Relaxed point defects in GaTe (C2/m)

Each is one defect in a periodic cell, named by the atoms that it adds and removes. Nearby atoms may have rearranged, and its site needn't be the most stable one. Unless it was free, the lattice is the bulk crystal's, which may come from another functional.

Zn in place of one Ga atom (Ga47Te48Zn, charge -1), relaxed in r2SCAN+rVV10:
96
Lattice="-8.7972 10.2096 0.063 -11.5065 -2.0419 10.2524 6.0879 10.2096 10.1263" pbc="T T T"
Ga -7.915 10.212 0.918
Ga -5.396 4.106 3.105
Ga -5.4 8.189 3.124
Te -3.699 2.056 3.327
Te -0.15 4.075 3.311
Te -3.7 6.134 3.335
Te -8.945 6.129 3.364
Te -8.967 10.21 3.385
Ga -7.504 4.086 4.294
Ga -7.499 8.176 4.342
Ga -7.496 12.233 4.346
Ga -3.997 2.05 5.953
Ga -4.016 6.166 5.97
Ga -12.796 8.172 6.017
Ga -4.179 10.212 5.996
Ga -4.009 14.257 5.975
Te -7.802 -0.005 6.919
Te -7.798 4.066 6.919
Te -2.564 4.102 6.864
Te -11.352 6.117 6.94
Te 0.995 6.13 6.863
Te -7.868 8.131 6.935
Te -2.543 8.185 6.863
Te -11.335 10.211 6.937
Te 0.986 10.204 6.866
Te -2.542 12.234 6.864
Te -7.862 12.285 6.939
Ga -6.105 2.037 7.139
Ga -6.138 6.155 7.141
Ga 2.685 8.157 7.084
Ga -14.903 8.161 7.204
Zn -6.232 10.199 7.219
Ga -6.131 14.257 7.151
Ga -3.602 4.102 9.342
Ga -3.597 8.187 9.325
Ga -3.592 12.222 9.33
Ga -12.388 2.037 9.43
Ga -12.394 6.122 9.422
Ga -12.39 10.21 9.416
Ga -3.595 16.314 9.353
Te 3.505 8.161 9.62
Te 3.498 12.247 9.626
Te -5.292 2.046 9.679
Te -14.099 4.081 9.744
Te -5.298 6.134 9.68
Te -14.097 8.17 9.741
Te -5.273 10.208 9.711
Te -5.288 14.281 9.687
Te -0.112 10.213 10.693
Te -0.11 14.302 10.695
Te -8.919 4.09 10.758
Te -17.723 6.131 10.829
Te -8.916 8.171 10.761
Te -17.725 10.212 10.831
Te -8.918 12.255 10.758
Te -8.911 16.333 10.758
Ga -1.835 8.169 10.991
Ga -1.831 12.262 10.994
Ga -1.826 16.337 11.012
Ga -10.621 2.047 11.092
Ga -10.624 6.133 11.084
Ga -10.622 10.215 11.08
Ga -10.629 14.301 11.068
Ga 0.693 10.226 13.225
Ga -8.111 4.085 13.302
Ga -8.108 8.176 13.3
Ga -8.109 12.259 13.295
Ga -8.105 16.347 13.291
Ga -16.905 10.194 13.379
Te -6.414 6.129 13.519
Te -2.872 8.171 13.494
Te -6.41 10.215 13.526
Te -2.871 12.251 13.493
Te -6.411 14.297 13.518
Te -6.407 18.385 13.517
Te -11.672 6.132 13.564
Te -15.202 8.168 13.572
Te -11.67 10.214 13.564
Te -15.216 12.256 13.588
Te -11.67 14.298 13.562
Ga -1.416 10.216 14.415
Ga -10.218 4.08 14.493
Ga -10.215 8.168 14.492
Ga -10.214 12.255 14.49
Ga -10.213 16.345 14.481
Ga -6.713 6.12 16.149
Ga -6.72 10.206 16.148
Ga -6.721 14.293 16.143
Te -5.257 8.169 17.073
Te -10.523 12.243 17.117
Te -5.262 12.25 17.068
Te -14.063 14.287 17.122
Te -10.515 16.331 17.11
Ga -8.824 10.197 17.342
Ga -8.825 14.278 17.334
Ga -6.296 8.161 19.564

Zn in place of one Ga atom (Ga47Te48Zn, atomic moments summing to 0.6 μB), relaxed in r2SCAN+rVV10:
96
Lattice="-8.7972 10.2096 0.063 -11.5065 -2.0419 10.2524 6.0879 10.2096 10.1263" pbc="T T T"
Ga -7.907 10.221 0.882
Ga -5.394 4.09 3.112
Ga -5.427 8.155 3.088
Te -3.698 2.041 3.337
Te -0.174 4.097 3.296
Te -3.703 6.136 3.337
Te -8.961 6.115 3.359
Te -8.953 10.209 3.364
Ga -7.501 4.084 4.302
Ga -7.52 8.158 4.305
Ga -7.527 12.263 4.302
Ga -3.991 2.027 5.964
Ga -4.004 6.111 5.968
Ga -12.797 8.163 6.025
Ga -4.111 10.222 6.048
Ga -4.03 14.31 5.976
Te -7.8 -0.008 6.935
Te -7.796 4.063 6.926
Te -2.541 4.077 6.882
Te -11.35 6.116 6.944
Te 0.971 6.151 6.857
Te -7.784 8.139 6.909
Te -2.587 8.179 6.895
Te 0.981 10.219 6.86
Te -7.801 12.27 6.905
Te -2.588 12.261 6.894
Te -11.328 10.196 6.952
Ga 2.677 8.176 7.091
Ga -6.1 2.026 7.153
Ga -6.115 6.111 7.163
Ga -14.902 8.159 7.222
Ga -6.143 14.3 7.171
Zn -6.229 10.207 7.325
Ga -12.397 2.039 9.423
Ga -3.589 4.081 9.369
Ga -12.396 6.12 9.425
Ga -3.594 8.162 9.395
Ga -12.387 10.202 9.431
Ga -3.594 12.253 9.39
Ga -3.6 16.326 9.364
Te 3.499 8.167 9.627
Te 3.497 12.249 9.631
Te -5.29 2.037 9.692
Te -14.101 4.081 9.746
Te -5.298 6.114 9.7
Te -5.309 14.296 9.702
Te -14.095 8.166 9.762
Te -5.252 10.21 9.769
Te -0.122 10.215 10.702
Te -0.096 14.307 10.699
Te -8.916 4.095 10.755
Te -17.717 6.13 10.801
Te -8.914 8.172 10.752
Te -17.716 10.225 10.806
Te -8.914 12.255 10.759
Te -8.894 16.329 10.767
Ga -1.807 8.155 11.024
Ga -1.813 12.278 11.025
Ga -1.82 16.334 11.008
Ga -10.623 2.057 11.073
Ga -10.624 6.137 11.079
Ga -10.616 10.216 11.082
Ga -10.614 14.302 11.087
Ga 0.691 10.213 13.236
Ga -8.121 4.1 13.296
Ga -8.114 8.18 13.293
Ga -16.935 10.241 13.346
Ga -8.112 12.26 13.298
Ga -8.1 16.334 13.304
Te -6.421 6.134 13.52
Te -2.863 8.167 13.506
Te -6.418 10.215 13.525
Te -2.864 12.248 13.509
Te -6.405 14.288 13.522
Te -6.407 18.378 13.526
Te -11.68 6.144 13.559
Te -15.29 8.178 13.65
Te -11.681 10.217 13.558
Te -15.227 12.264 13.599
Te -11.671 14.299 13.568
Ga -1.411 10.207 14.435
Ga -10.231 4.096 14.485
Ga -10.22 8.183 14.487
Ga -10.218 12.255 14.491
Ga -10.207 16.337 14.493
Ga -6.725 6.14 16.145
Ga -6.729 10.213 16.145
Ga -6.721 14.288 16.144
Te -5.262 8.176 17.068
Te -5.263 12.246 17.069
Te -10.528 12.25 17.117
Te -14.069 14.307 17.129
Te -10.517 16.336 17.117
Ga -8.827 10.212 17.349
Ga -8.825 14.287 17.337
Ga -6.305 8.165 19.551

One Ga vacancy (Ga29Te30), relaxed in r2SCAN+rVV10:
59
Lattice="-2.7093 0 10.1894 3.3786 -10.2096 20.3157 3.3786 10.2096 20.3157" pbc="T T T"
Te -0.142 -0.041 3.291
Te 0.907 1.988 6.927
Te -0.181 -2.088 10.499
Te -0.117 2.02 10.735
Ga -1.826 -0.014 10.994
Ga 0.701 -2.134 12.99
Ga 0.581 2.007 13.295
Te 2.233 -0.069 13.587
Ga -1.305 -2.041 14.31
Ga -1.497 2.019 14.554
Ga 2.256 -4.197 16.05
Ga 1.687 -0.39 16.177
Ga 1.851 4.039 16.17
Te -0.751 -1.517 16.843
Ga 0.147 -4.039 17.204
Ga -0.254 4.056 17.363
Ga 2.538 -6.142 19.473
Ga 2.38 6.066 19.536
Ga 2.439 -2.02 19.559
Ga 2.283 1.953 19.597
Te 0.812 -4.124 19.771
Te 0.644 4.069 19.884
Te 0.757 -0.089 20.076
Te 3.187 -6.144 23.64
Te -0.28 -4.136 23.584
Te 3.174 2.064 23.65
Te 3.169 -2.027 23.652
Te -0.421 4.037 23.75
Te 3.224 6.146 23.689
Te 0.956 -6.228 27.194
Te 4.259 -4.014 27.214
Te 0.819 -2.077 27.249
Te 4.373 0.085 27.187
Te 0.318 1.785 27.226
Te 4.428 4.209 27.154
Te 0.729 6.014 27.251
Te 3.193 0.002 31.019
Te 3.206 4.077 31.001
Te 3.25 -4.105 31.056
Ga 1.472 2.054 31.323
Ga 1.488 6.111 31.344
Ga 1.558 -6.15 31.367
Ga 1.533 -2.07 31.365
Ga 4.019 -0.02 33.546
Ga 4.074 4.056 33.513
Ga 4.004 -4.119 33.596
Ga 1.915 0.021 34.747
Ga 1.97 4.08 34.719
Ga 1.883 -4.077 34.783
Ga 5.404 -2.11 36.438
Ga 5.5 2.006 36.392
Ga 3.294 -2.021 37.633
Ga 3.384 2.111 37.589
Ga 5.856 -0.019 39.791
Te 4.186 2.05 40.118
Te 4.126 -2.033 40.159
Te 3.04 1.997 43.949
Te 2.988 -2.079 44.001
Te 4.193 -0.079 47.502
